Relaxed structures: La3Ti on amorphous ZrO2

The learned potential PET-MAD made the oxide and the electrode by melting and quenching. DFT then relaxed the atoms toward forces of 0.1 eV/Å.

A periodic stack of oxide and electrode (La29O84Ti9Zr42), relaxed in r2SCAN:
164
Lattice="10.5 0 0 0 10.5 0 0 0 25.3589" pbc="T T T"
Zr 4.138 0.103 0.068
Zr 7.869 1.852 0.334
Zr 3.603 3.548 0.631
O 4.574 8.688 0.701
O 6.249 0.274 0.789
O 0.345 5.369 0.815
O 7.309 3.749 1.046
O 1.765 2.72 1.088
O 5.967 6.647 1.078
O 2.364 10.266 1.105
Zr 9.753 6.915 1.203
O 8.012 8.524 1.306
O 9.721 2.825 1.384
O 4.375 1.792 1.499
O 0.05 0.092 1.924
O 2.162 7.373 1.881
O 3.874 4.974 2.024
Zr 4.176 7.181 2.109
O 7.891 1.434 2.396
O 8.698 5.712 2.583
Zr 8.62 9.898 2.616
Zr 0.826 1.994 2.701
Zr 1.572 9.071 2.704
Zr 5.808 1.119 2.907
Zr 8.344 3.688 2.87
O 10.011 8.065 3.015
O 3.692 8.889 3.206
O 6.816 9.97 3.642
O 2.411 3.124 3.714
O 6.322 3.06 3.676
O 9.985 2.902 3.936
O 1.667 0.48 3.967
O 4.933 6.458 4.038
Zr 4.016 4.461 4.09
O 4.417 0.765 4.466
Zr 9.075 6.595 4.472
O 9.324 10.214 4.533
O 8.232 4.621 4.823
O 0.263 5.523 4.829
O 1.605 8.552 4.811
Zr 3.655 9.363 5.137
Zr 2.801 1.866 5.276
O 7.572 7.641 5.423
O 2.926 5.258 5.463
O 4.576 3.122 5.745
Zr 7.594 9.832 5.716
Zr 6.754 3.383 5.784
Zr 0.448 10.132 5.791
Zr 10.228 3.76 5.879
Zr 1.526 6.771 5.929
Zr 5.624 7.074 5.926
O 5.516 9.204 6.008
O 7.013 1.32 6.078
O 0.718 1.822 6.126
O 3.563 7.606 6.354
O 2.689 -0.001 6.567
O 6.133 5.205 6.626
O 8.57 3.38 7.032
O 1.179 4.14 7.268
La 4.974 1.016 7.443
La 3.829 4.566 7.67
O 7.458 9.702 7.857
La 9.492 8.286 8.131
La 8.345 1.393 8.4
La 1.523 1.833 8.422
La 7.606 5.061 8.642
La 2.698 8.401 8.61
La 0.745 5.331 9.222
La 6.238 8.924 9.761
Ti 5.837 2.987 10.283
Ti 3.235 3.872 10.856
La 3.844 0.609 11.181
La 5.422 6.18 11.228
La 9.588 3.09 11.502
La 9.409 6.753 11.601
Ti 7.04 1.04 11.713
La 10.056 10.135 11.802
La 2.37 7.076 12.122
Ti 7.531 8.934 12.803
Ti 4.736 3.066 12.893
Ti 4.789 8.497 13.307
La 1.472 3.621 13.445
La 7.111 4.14 13.612
Ti 4.23 5.486 14.194
La 2.561 0.552 14.343
La 6.207 0.661 14.545
La 10.22 6.229 14.579
La 9.201 1.16 14.707
La 6.885 7.1 14.867
Ti 9.345 9.207 15.428
La 2.429 6.959 16.186
La 4.907 2.998 16.723
La 1.831 3.517 16.941
La 8.534 4.054 17.009
La 4.939 9.276 16.959
La 1.288 10.272 17.485
Ti 9.702 7.652 17.602
O 10.39 3.444 18.223
O 6.428 4.172 18.214
La 6.133 6.512 18.218
Zr 8.102 10.417 18.337
O 1.128 7.614 18.376
O 8.827 5.95 18.482
O 3.289 9.609 18.75
O 8.048 2.046 18.932
O 8.312 8.44 18.887
O 6.061 10.409 18.862
Zr 0.513 5.537 19.093
O 10.165 0.282 19.262
O 4.702 2.54 19.364
Zr 2.975 7.57 19.456
Zr 4.328 0.493 19.909
Zr 9.841 2.454 19.924
Zr 6.612 3.19 20.007
Zr 3.483 4.323 20.047
O 4.564 6.131 19.98
Zr 8.549 6.979 20.342
O 7.276 5.182 20.608
O 2.007 5.812 20.577
O 10.054 4.366 20.654
O 2.014 8.629 21.022
Zr 0.486 9.964 21.016
O 2.551 0.616 21.187
O 6.73 7.765 21.177
O 9.849 8.321 21.242
O 4.556 9.222 21.188
O 8.185 0.057 21.503
O 5.576 1.224 21.536
O 8.217 2.694 21.46
O 5.168 3.983 21.482
O 0.167 1.555 21.636
O 2.553 3.559 21.797
Zr 5.843 6.063 22.002
Zr 6.466 9.676 22.1
Zr 8.91 4.406 22.43
O 8.783 6.41 22.352
O 3.835 6.647 22.595
Zr 2.233 1.817 22.716
Zr 3.238 8.632 22.668
Zr 2.027 5.517 22.791
Zr 9.04 1.104 22.983
Zr 5.591 2.725 23.1
O 10.46 9.936 23.075
O 6.943 4.521 23.184
O 1.325 7.349 23.216
O 0.217 4.746 23.303
Zr 9.694 7.923 23.374
O 7.818 8.968 23.637
O 7.023 1.506 23.789
O 5.156 9.551 23.752
O 6.093 6.87 23.868
O 2.521 10.091 23.934
O 3.927 1.839 24.006
O 9.033 3.05 24.123
O 0.851 1.746 24.172
O 2.421 4.333 24.49
O 5.172 3.981 24.784
O 8.538 6.457 24.975
O 9.185 0.524 25.054
Zr 0.37 3.701 25.148
Zr 0.712 10.351 25.136
Zr 6.777 5.325 25.171
Zr 6.511 8.435 25.242
O 10.498 8.447 25.312

A periodic stack of oxide and electrode (La29O84Ti9Zr42), relaxed in r2SCAN:
164
Lattice="10.5 0 0 0 10.5 0 0 0 25.1694" pbc="T T T"
O 9.038 4.289 0.03
Zr 6.473 6.339 0.025
Zr 3.62 8.506 0.026
Zr 8.374 9.398 -0.001
O 4.478 10.305 0.037
Zr 2.06 5.664 0.215
O 0.981 0.648 0.414
Zr 7.781 2.713 0.398
Zr 2.225 2.26 0.57
O 8.732 0.89 0.655
O 4.49 6.558 0.757
O 6.048 1.661 0.864
O 6.509 4.38 1.03
O 2.066 7.544 1.066
O 6.698 9.051 1.231
O 8.079 6.664 1.292
O 2.712 4.149 1.531
O 0.494 5.544 1.727
Zr 4.867 3.494 1.777
O 9.421 9.161 1.867
O 3.646 1.526 2.005
Zr 5.342 0.066 2.183
Zr 10.134 0.753 2.157
O 8.679 2.968 2.238
O 4.117 8.887 2.243
Zr 9.103 5.105 2.274
O 1.156 2.196 2.475
Zr 0.653 7.894 2.675
Zr 7.686 8.226 2.899
O 1.151 9.948 2.926
Zr 4.221 6.896 2.97
O 6.222 6.79 3.159
O 5.982 2.525 3.272
O 4.387 4.802 3.287
O 2.183 6.548 3.447
Zr 1.777 4.372 3.457
O 9.435 7.041 3.504
O 6.86 10.14 3.488
Zr 2.422 0.869 3.707
O 10.36 4.231 3.861
O 9.476 1.156 4.043
Zr 7.966 2.596 4.165
O 7.829 4.683 4.157
O 4.324 0.458 4.311
O 2.836 2.819 4.434
Zr 4.817 2.562 4.996
O 7.238 8.126 4.987
O 4.33 7.037 5.094
Zr 6.36 5.984 5.176
O 6.625 1.593 5.54
O 1.816 5.06 5.49
Zr 2.138 7.156 5.526
O 1.602 0.664 5.604
Zr 6.551 10.019 5.715
O 5.617 4.195 5.913
La 9.894 4.847 6.05
O 8.862 2.738 6.072
Zr 9.039 8.069 6.108
O 8.686 10.129 6.104
Zr 10.15 1.089 6.239
O 8.003 6.218 6.5
O 0.283 7.092 6.497
O 2.508 8.65 6.871
O 4.173 1.969 6.958
O 4.964 9.776 6.969
Zr 3.016 0.148 7.108
La 2.906 3.973 7.207
La 6.933 2.702 7.695
La 4.351 7.504 8.009
Ti 8.47 9.917 8.233
La 0.852 8.095 8.739
Ti 5.853 9.973 8.729
La 7.467 6.741 8.842
La 0.465 1.136 9.731
La 0.122 4.532 9.671
La 3.881 1.9 10.023
Ti 3.425 9.598 10.532
La 7.327 1.229 10.793
La 3.36 5.339 10.821
La 9.303 8.748 11.297
La 7.358 4.323 11.661
La 5.972 8.543 11.706
Ti 1.86 7.608 11.993
Ti 10.123 5.969 12.323
Ti 1.39 10.245 12.566
La 0.676 3.167 12.842
La 4.027 1.469 13.283
La 8.68 0.511 13.662
La 4.416 5.197 13.837
La 3.796 8.796 13.941
Ti 0.204 8.243 13.997
La 7.777 6.978 14.312
Ti 1.415 5.927 14.387
Ti 9.313 4.741 14.722
La 6.312 2.871 15.17
La 1.063 10.225 16.234
La 2.491 3.512 16.295
La 7.186 9.738 16.539
La 9.614 2.426 16.777
La 3.41 7.008 17.004
La 10.011 7.161 17.348
La 3.974 0.303 17.441
La 7.263 5.253 17.738
O 8.178 0.529 18.26
O 2.852 4.825 18.284
O 8.319 3.239 18.568
O 5.257 6.412 18.619
Zr 6.635 1.97 18.732
O 1.551 7.083 18.716
O 7.854 8.215 18.926
O 0.466 9.938 18.866
O 0.621 3.318 19.187
Zr 4.553 4.568 19.346
Zr 5.601 8.352 19.341
O 4.642 2.489 19.353
O 5.567 10.477 19.39
O 9.827 5.586 19.546
O 2.875 0.116 19.665
Zr 1.143 1.355 19.667
Zr 9.039 9.902 19.693
Zr 1.39 5.251 19.763
Zr 1.965 8.699 19.981
Zr 9.287 3.62 20.293
O 9.671 1.396 20.477
O 7.606 4.941 20.491
Zr 8.384 6.841 20.647
O 3.942 8.178 20.627
O 9.979 8.154 20.652
Zr 4.259 1.134 20.823
O 7.02 2.208 20.864
O 3.004 4.696 20.895
O 2.367 2.039 21.15
O 5.224 5.351 21.216
O 6.552 7.687 21.184
O 1.825 6.966 21.392
O 7.915 9.97 21.42
O 1.178 9.758 21.666
O 0.668 4.204 21.765
Zr 3.848 6.577 22.025
Zr 6.501 3.984 22.076
O 4.62 2.779 22.304
O 8.681 3.529 22.305
O 4.998 0.086 22.411
Zr 8.263 1.277 22.362
O 9.302 6.361 22.416
Zr 2.559 3.494 22.637
Zr 0.353 7.797 22.654
Zr 6.339 8.992 22.703
O 10.031 1.377 23.216
Zr 1.079 0.15 23.545
Zr 10.022 4.669 23.464
O 3.13 5.403 23.542
O 4.761 7.786 23.514
O 6.892 2.458 23.645
O 6.588 5.261 23.598
O 2.652 1.507 23.724
O 7.244 0.008 23.819
O 2.142 8.787 23.87
O 9.973 9.161 23.891
Zr 5.055 1.444 24.089
O 0.611 6.319 24.109
O 7.387 7.915 24.078
O 1.283 3.737 24.416
O 4.108 3.026 24.996

A periodic stack of oxide and electrode (La29O84Ti9Zr42), relaxed in r2SCAN:
164
Lattice="10.5 0 0 0 10.5 0 0 0 25.0385" pbc="T T T"
Zr 7.014 5.027 0.237
Zr 3.869 6.951 0.262
O 2.681 0.141 0.366
O 1.24 2.416 0.436
Zr 8.753 8.846 0.364
O 8.81 2.19 0.468
O 4.899 8.753 0.569
O 2.067 7.907 0.834
O 0.106 10.187 1.033
Zr 6.659 1.83 1.056
O 0.728 4.851 1.065
O 5.347 5.882 1.158
O 3.308 3.738 1.445
O 9.885 7.591 1.487
O 7.343 7.82 1.512
O 7.928 10.259 1.617
O 6.303 3.696 1.702
O 8.355 5.222 1.872
O 5.267 0.655 1.957
Zr 1.982 9.644 1.977
Zr 1.116 6.49 2.153
Zr 9.564 1.073 2.26
Zr 5.993 9.175 2.33
Zr 1.638 3.076 2.444
O 3.32 6.471 2.374
O 10.038 2.99 2.816
Zr 4.55 4.676 2.761
O 1.358 1.016 2.994
O 7.646 1.833 2.999
Zr 8.458 6.952 3.057
O 3.829 9.459 3.118
Zr 8.011 3.844 3.413
O 1.723 4.792 3.477
O 1.593 8.265 3.543
O 10.328 6.47 3.744
O 5.742 7.66 3.726
O 3.67 2.781 3.801
Zr 4.391 0.88 4.077
O 6.037 4.018 4.064
O 6.318 10.181 4.149
O 9.535 0.364 4.151
Zr 3.555 7.564 4.217
O 8.006 5.56 4.523
O 4.042 5.54 4.711
O 8.516 8.105 4.805
Zr 7.793 1.05 5.1
Zr 0.8 0.924 5.215
O 2.873 0.475 5.33
O 8.311 2.986 5.318
Zr 0.168 7.678 5.376
Zr 1.947 4.787 5.478
O 5.599 1.619 5.593
Zr 6.475 8.582 5.608
O 1.056 2.935 5.705
Zr 5.191 3.63 5.828
O 2.119 6.922 5.812
O 4.417 8.387 5.951
O 0.661 9.562 6.105
Zr 7.938 6.239 6.502
O 7.404 10.167 6.617
O 3.433 4.213 6.762
O 6.263 4.975 6.901
O 9.589 7.538 7.16
La 9.634 3.196 7.251
La 2.758 9.691 7.367
La 4.367 6.455 7.458
O 6.669 7.617 7.522
La 9.441 9.895 7.883
La 5.852 0.896 8.138
La 2.526 2.768 8.371
La 0.324 6.395 8.851
La 6.531 3.772 9.11
La 6.732 8.083 9.831
La 3.041 9.394 10.566
La 10.303 1.396 10.743
Ti 1.194 4.303 11.116
La 3.99 5.749 11.074
La 3.649 2.243 11.317
Ti 9.977 8.615 11.307
La 8.534 4.899 11.47
La 7.303 0.976 11.586
Ti 0.359 6.286 12.772
La 6.767 7.67 13.199
Ti 4.698 10.206 13.187
La 1.54 0.552 13.378
Ti 10.484 3.575 13.37
Ti 2.456 4.476 13.576
La 2.895 7.716 13.569
La 5.892 3.541 13.796
La 9.295 9.436 14.147
Ti 8.55 2.093 14.469
Ti 6.57 0.549 14.651
La 8.487 5.417 15.38
La 3.419 1.976 15.643
La 4.548 5.758 16.056
La 5.319 8.986 16.201
La 1.258 5.891 16.263
La 0.308 2.404 16.493
La 1.553 9.359 16.948
Ti 8.055 0.828 17.114
La 6.24 3.147 17.463
La 8.458 7.816 17.828
O 7.764 5.278 18.104
O 0.971 4.271 18.164
O 3.827 2.461 18.273
O 4.185 9.549 18.278
O 1.875 7.312 18.424
O 5.975 7.588 18.535
O 10.382 8.951 18.503
O 9.122 2.318 18.655
Zr 2.874 4.13 18.738
O 4.226 5.668 18.736
Zr 9.526 4.484 18.761
O 8.109 10.479 18.999
Zr 3.73 7.703 19.134
Zr 10.251 0.542 19.261
Zr 3.354 0.718 19.269
Zr 6.223 5.699 19.543
Zr 6.257 9.492 19.573
O 9.812 6.381 19.657
O 5.468 0.828 19.898
O 1.491 1.619 19.989
O 6.246 3.609 20.014
Zr 7.457 1.749 20.118
Zr 0.64 7.858 20.111
O 2.455 9.447 20.14
O 9.969 3.956 20.777
O 2.374 4.233 20.79
O 7.516 8.321 20.812
O 4.871 8.408 20.841
O 10.324 9.659 20.866
O 2.404 7.072 21.066
O 4.956 5.675 21.314
O 7.519 5.611 21.463
Zr 1.033 2.856 21.616
O 7.699 0.301 21.772
O 7.74 2.817 21.887
Zr 9.501 5.508 22.045
O 10.182 7.364 22.049
Zr 6.165 7.259 22.15
Zr 3.08 8.961 22.07
Zr 8.873 9.09 22.125
Zr 6.154 4.064 22.258
Zr 3.164 5.523 22.267
O 4.225 3.677 22.755
O 4.343 10.31 22.752
O 0.748 4.534 23.044
O 2.173 1.913 23.1
O 1.526 9.559 23.131
O 10.146 2.144 23.223
O 3.981 7.452 23.221
Zr 8.116 1.517 23.382
O 6.09 5.727 23.625
O 7.832 8.077 23.65
O 9.386 10.246 23.837
O 8.836 5.084 24.019
Zr 0.897 0.573 24.188
O 6.858 3.228 24.198
O 3.043 5.311 24.329
O 6.682 0.484 24.471
Zr 3.172 3.178 24.47
Zr 4.623 0.069 24.633
Zr 10.231 3.792 24.756
O 4.686 2.062 24.962
